Relaxed structures: Fm-3m Pt(110) on Fd-3m Bi2Sn2O7(110)

8 cells of Pt(110) on 1 of Bi2Sn2O7(110), with [001] along [1-10]; the film is strained by −4.7% and −4.7% in the plane and +9.3% along its normal. The learned potential PET-MAD placed the film on the substrate, for up to three pairs of terminations. DFT then relaxed up to 6 Å on each side of the interface, with the rest of the substrate held and the rest of the film rigid, and the same atoms of each slab alone.

The interface (Bi20O70Pt72Sn20), relaxed in r2SCAN+rVV10:
182
Lattice="7.5026 0 0 0 10.6103 0 0 0 48" pbc="T T F"
O 1.162 7.92 7.284
O 5.667 8.4 7.354
Bi 3.982 9.717 7.671
Sn 7.355 9.354 7.837
O 1.327 0.117 8.034
O 5.915 0.245 8.098
Bi 1.624 6.994 9.109
O 3.705 0.93 9.229
O 3.426 8.52 9.343
Sn 1.729 1.243 9.638
O 4.085 4.672 9.56
Sn 5.66 1.369 9.749
O 7.471 2.264 9.658
O 7.377 5.555 9.704
O 0.13 8.498 9.67
Bi 5.396 6.329 9.784
O 2.171 2.694 11.035
O 5.955 10.568 11.144
O 1.603 10.588 11.208
O 5.252 2.572 11.282
Sn 3.759 3.959 11.443
Bi 0.252 4.082 11.374
Bi 3.635 9.12 11.575
Sn 7.491 9.263 11.555
O 5.225 5.378 11.823
O 2.199 5.226 11.889
O 1.601 8.015 11.896
O 5.96 7.955 11.864
O 3.751 0 13.383
Bi 1.876 1.326 13.383
Bi 5.627 1.326 13.383
O 0 2.653 13.383
O 3.751 3.116 13.383
O 0 5.769 13.383
Sn 1.876 6.631 13.383
Sn 5.627 6.631 13.383
O 3.751 7.494 13.383
O 0 10.147 13.383
O 2.203 5.305 14.931
O 5.299 5.305 14.931
O 1.548 7.958 14.931
O 5.955 7.958 14.931
Bi 0 3.979 15.258
Sn 3.751 3.979 15.258
Sn 0 9.284 15.258
Bi 3.751 9.284 15.258
O 1.548 0 15.586
O 5.955 0 15.586
O 2.203 2.653 15.586
O 5.299 2.653 15.586
O 3.751 0.463 17.134
Sn 1.876 1.326 17.134
Sn 5.627 1.326 17.134
O 0 2.189 17.134
O 3.751 4.842 17.134
O 0 5.305 17.134
Bi 1.876 6.631 17.134
Bi 5.627 6.631 17.134
O 3.751 7.958 17.134
O 0 8.421 17.134
O 1.548 0 18.682
O 5.955 0 18.682
O 2.203 2.653 18.682
O 5.299 2.653 18.682
Bi 0 3.979 19.009
Sn 3.751 3.979 19.009
Sn 0 9.284 19.009
Bi 3.751 9.284 19.009
O 2.203 5.305 19.337
O 5.299 5.305 19.337
O 1.548 7.958 19.337
O 5.955 7.958 19.337
Bi 1.686 1.133 20.825
O -0.001 5.767 20.842
Bi 5.442 1.583 20.906
O 7.401 2.614 20.884
Sn 1.849 6.607 20.888
Sn 5.663 6.608 20.867
O 3.752 7.458 20.91
O 0.164 10.099 20.879
O 3.618 10.527 20.898
O 3.839 3.234 20.953
O 5.972 8.028 22.331
O 2.171 5.238 22.403
O 1.565 7.949 22.43
O 5.238 5.435 22.485
Bi 3.858 9.072 22.606
Sn 0.025 9.287 22.766
Sn 3.765 4.057 22.906
Bi 0.256 3.988 22.995
O 5.924 10.59 22.981
O 1.515 0.085 23.077
O 5.246 2.643 23.061
O 2.191 2.834 23.463
Sn 5.672 1.3 24.472
O 7.429 5.415 24.63
Bi 5.472 6.371 24.608
O 0.175 8.478 24.65
Sn 1.785 1.259 24.686
O 7.462 2.192 24.695
O 4.014 4.843 24.77
Bi 1.695 6.876 24.826
O 3.555 8.317 24.806
O 3.757 0.915 25.054
O 5.984 10.46 25.799
O 1.493 10.589 26.204
Bi 4.047 9.565 26.48
Sn 7.473 9.271 26.571
O 5.764 7.899 26.744
O 1.26 7.668 26.848
Pt 2.487 7.538 28.452
Pt 2.418 4.899 28.608
Pt 2.395 10.252 28.625
Pt 6.19 2.247 28.679
Pt 2.431 2.283 28.65
Pt 6.168 4.878 28.665
Pt 6.133 7.524 28.706
Pt 6.294 10.201 28.749
Pt 4.31 0.931 30.047
Pt 0.573 6.211 30.025
Pt 4.209 6.215 30.014
Pt 4.228 8.897 30.035
Pt 0.588 0.954 30.13
Pt 0.554 3.583 30.063
Pt 4.294 3.571 30.064
Pt 0.62 8.869 30.102
Pt 6.13 7.539 31.475
Pt 2.428 2.26 31.636
Pt 6.167 2.252 31.619
Pt 2.418 4.898 31.616
Pt 6.161 4.898 31.601
Pt 2.397 7.544 31.596
Pt 2.452 10.212 31.615
Pt 6.164 10.203 31.62
Pt 0.548 0.912 33.125
Pt 4.299 0.914 33.135
Pt 0.542 3.577 33.144
Pt 4.303 3.578 33.13
Pt 0.521 6.232 33.101
Pt 4.295 6.231 33.108
Pt 0.531 8.868 33.107
Pt 4.306 8.866 33.116
Pt 2.421 2.245 34.644
Pt 6.173 2.245 34.644
Pt 2.421 4.898 34.644
Pt 6.173 4.898 34.644
Pt 2.421 7.55 34.644
Pt 6.173 7.55 34.644
Pt 2.421 10.203 34.644
Pt 6.173 10.203 34.644
Pt 0.544 0.918 36.17
Pt 4.296 0.918 36.17
Pt 0.544 3.571 36.17
Pt 4.296 3.571 36.17
Pt 0.544 6.224 36.17
Pt 4.296 6.224 36.17
Pt 0.544 8.876 36.17
Pt 4.296 8.876 36.17
Pt 2.419 2.244 37.71
Pt 6.17 2.244 37.71
Pt 2.419 4.896 37.71
Pt 6.17 4.896 37.71
Pt 2.419 7.549 37.71
Pt 6.17 7.549 37.71
Pt 2.419 10.201 37.71
Pt 6.17 10.201 37.71
Pt 0.546 0.914 39.262
Pt 4.298 0.914 39.262
Pt 0.546 3.567 39.262
Pt 4.298 3.567 39.262
Pt 0.546 6.219 39.262
Pt 4.298 6.219 39.262
Pt 0.546 8.872 39.262
Pt 4.298 8.872 39.262
Pt 2.422 2.239 40.658
Pt 6.174 2.239 40.658
Pt 2.422 4.891 40.658
Pt 6.174 4.891 40.658
Pt 2.422 7.544 40.658
Pt 6.174 7.544 40.658
Pt 2.422 10.196 40.658
Pt 6.174 10.196 40.658

The strained slab of Fm-3m Pt(110) alone (Pt72), relaxed in r2SCAN+rVV10:
72
Lattice="7.5026 0 0 0 10.6103 0 0 0 25.6" pbc="T T F"
Pt 2.402 2.221 6.807
Pt 6.153 2.221 6.807
Pt 2.402 4.874 6.807
Pt 6.153 4.874 6.807
Pt 2.402 7.527 6.807
Pt 6.153 7.527 6.807
Pt 2.402 10.179 6.807
Pt 6.153 10.179 6.807
Pt 0.526 0.896 8.202
Pt 4.277 0.896 8.202
Pt 0.526 3.549 8.202
Pt 4.277 3.549 8.202
Pt 0.526 6.201 8.202
Pt 4.277 6.201 8.202
Pt 0.526 8.854 8.202
Pt 4.277 8.854 8.202
Pt 2.401 2.224 9.752
Pt 6.153 2.224 9.752
Pt 2.401 4.876 9.752
Pt 6.153 4.876 9.752
Pt 2.401 7.529 9.752
Pt 6.153 7.529 9.752
Pt 2.401 10.181 9.752
Pt 6.153 10.181 9.752
Pt 0.526 0.898 11.274
Pt 4.277 0.898 11.274
Pt 0.526 3.551 11.274
Pt 4.277 3.551 11.274
Pt 0.526 6.204 11.274
Pt 4.277 6.204 11.274
Pt 0.526 8.856 11.274
Pt 4.277 8.856 11.274
Pt 2.401 2.225 12.8
Pt 6.153 2.225 12.8
Pt 2.401 4.878 12.8
Pt 6.153 4.878 12.8
Pt 2.401 7.531 12.8
Pt 6.153 7.531 12.8
Pt 2.401 10.183 12.8
Pt 6.153 10.183 12.8
Pt 0.524 0.899 14.326
Pt 4.276 0.899 14.326
Pt 0.524 3.551 14.326
Pt 4.276 3.551 14.326
Pt 0.524 6.204 14.326
Pt 4.276 6.204 14.326
Pt 0.524 8.857 14.326
Pt 4.276 8.857 14.326
Pt 2.399 2.224 15.866
Pt 6.151 2.224 15.866
Pt 2.399 4.877 15.866
Pt 6.151 4.877 15.866
Pt 2.399 7.529 15.866
Pt 6.151 7.529 15.866
Pt 2.399 10.182 15.866
Pt 6.151 10.182 15.866
Pt 0.526 0.895 17.418
Pt 4.278 0.895 17.418
Pt 0.526 3.547 17.418
Pt 4.278 3.547 17.418
Pt 0.526 6.2 17.418
Pt 4.278 6.2 17.418
Pt 0.526 8.852 17.418
Pt 4.278 8.852 17.418
Pt 2.402 2.219 18.814
Pt 6.154 2.219 18.814
Pt 2.402 4.872 18.814
Pt 6.154 4.872 18.814
Pt 2.402 7.524 18.814
Pt 6.154 7.524 18.814
Pt 2.402 10.177 18.814
Pt 6.154 10.177 18.814
